Relaxed surfaces of ScTiNiSi2 (Pmmn)

Miller indices refer to the conventional cell with roughly a = 3.7 Å, b = 5.0 Å, c = 7.8 Å. A slab's termination, or an adsorbate's site, needn't be the most stable one. Unless it was free, the lattice is the bulk crystal's, which may come from another functional.

A (001) slab (4 Ni, 4 Sc, 8 Si and 4 Ti atoms), relaxed in r2SCAN:
20
Lattice="3.6456 0 0 0 5.0877 0 0 0 30.2311" pbc="T T F"
Sc 2.734 1.272 7.611
Si 0.911 0.044 9.15
Si 0.911 2.5 9.15
Ni 2.734 3.816 9.451
Ti 2.734 1.272 10.72
Ti 0.911 3.816 11.47
Ni 0.911 1.272 12.916
Si 2.734 2.609 13.025
Si 2.734 5.022 13.025
Sc 0.911 3.816 14.742
Sc 2.734 1.272 15.489
Si 0.911 0.065 17.207
Si 0.911 2.479 17.207
Ni 2.734 3.816 17.315
Ti 2.734 1.272 18.761
Ti 0.911 3.816 19.511
Ni 0.911 1.272 20.78
Si 2.734 2.588 21.081
Si 2.734 5.044 21.081
Sc 0.911 3.816 22.62

A (121) slab (12 Ni, 12 Sc, 24 Si and 12 Ti atoms), relaxed in r2SCAN:
60
Lattice="8.8234 0 0 -3.0125 8.3648 0 0 0 25.827" pbc="T T F"
Sc 6.5 3.986 7.505
Si 2.746 6.468 7.675
Ti 0.628 8.059 7.709
Si 4.343 2.217 7.774
Si 0.086 2.439 7.756
Si -1.355 6.495 7.821
Ni 1.069 0.3 8.092
Ni 3.623 4.329 8.052
Sc 6.661 0.802 8.191
Ti 0.696 5.011 8.427
Sc 5.028 6.575 9.326
Ti 2.127 2.393 9.409
Si 4.339 0.906 9.817
Si -1.487 5.121 9.823
Ni 1.956 7.088 9.838
Si -0.01 0.854 9.942
Ni -0.682 2.993 9.914
Si 2.757 5 9.963
Sc 5.111 3.506 10.296
Ti -0.785 7.67 10.322
Sc 6.538 0.853 11.483
Ti 0.593 5.03 11.496
Ni 3.454 1.354 11.843
Si 2.758 3.513 11.852
Ni 6.686 5.658 11.916
Si 1.278 7.602 11.949
Si 5.831 7.747 11.863
Si 7.345 3.483 11.983
Ti 0.7 1.919 12.29
Sc 3.596 6.116 12.308
Sc 5.013 3.506 13.519
Ti -0.914 7.703 13.537
Si 1.264 6.14 13.844
Si 7.331 2.02 13.878
Ni 1.923 3.964 13.911
Si 2.779 1.875 13.964
Si 5.851 6.109 13.975
Ni 5.156 8.268 13.984
Sc 5.083 0.405 14.344
Ti -0.807 4.592 14.331
Ti 0.57 1.952 15.505
Sc 3.499 6.116 15.531
Si 2.808 0.403 15.885
Si 5.852 4.622 15.864
Ni 0.468 6.629 15.913
Si 7.282 0.351 16.01
Ni 6.653 2.534 15.989
Si 1.273 4.501 16.004
Ti -2.342 7.229 16.418
Sc 3.581 3.048 16.501
Ti -0.91 4.611 17.4
Sc 4.961 0.455 17.636
Ni 1.729 0.958 17.735
Ni 4.987 5.293 17.775
Si 1.141 3.128 18.006
Ti 7.981 1.563 18.118
Si -0.3 7.183 18.071
Si 4.266 7.405 18.053
Si 5.863 3.154 18.152
Sc 2.109 5.636 18.322

A (012) slab (8 Ni, 8 Sc, 16 Si and 8 Ti atoms), relaxed in r2SCAN:
40
Lattice="3.6456 0 0 0 12.9653 0 0 0 27.4642" pbc="T T F"
Si 0.911 0.509 7.543
Ti 2.734 11.822 8.119
Ni 2.734 1.458 8.543
Sc 2.734 4.619 8.488
Si 2.734 9.246 8.883
Si 0.911 2.674 9.041
Sc 0.911 7.278 9.497
Ni 0.911 10.315 9.687
Ti 0.911 0.275 10.169
Si 0.911 4.631 10.536
Si 2.734 11.305 10.623
Ti 2.734 2.734 11.076
Ni 2.734 5.643 11.427
Sc 2.734 8.717 11.644
Si 2.734 0.269 12.089
Si 0.911 6.722 12.244
Sc 0.911 11.189 12.66
Ni 0.911 1.391 12.82
Ti 0.911 4.283 13.199
Si 2.734 2.39 13.71
Si 0.911 8.602 13.754
Ti 2.734 6.709 14.265
Ni 2.734 9.601 14.644
Sc 2.734 12.768 14.804
Si 2.734 4.27 15.22
Si 0.911 10.723 15.375
Sc 0.911 2.275 15.82
Ni 0.911 5.348 16.038
Ti 0.911 8.258 16.389
Si 0.911 12.652 16.841
Si 2.734 6.36 16.928
Ti 2.734 10.717 17.295
Ni 2.734 0.677 17.777
Sc 2.734 3.714 17.967
Si 2.734 8.318 18.423
Si 0.911 1.746 18.582
Ni 0.911 9.534 18.921
Sc 0.911 6.373 18.976
Ti 0.911 12.135 19.345
Si 2.734 10.482 19.921
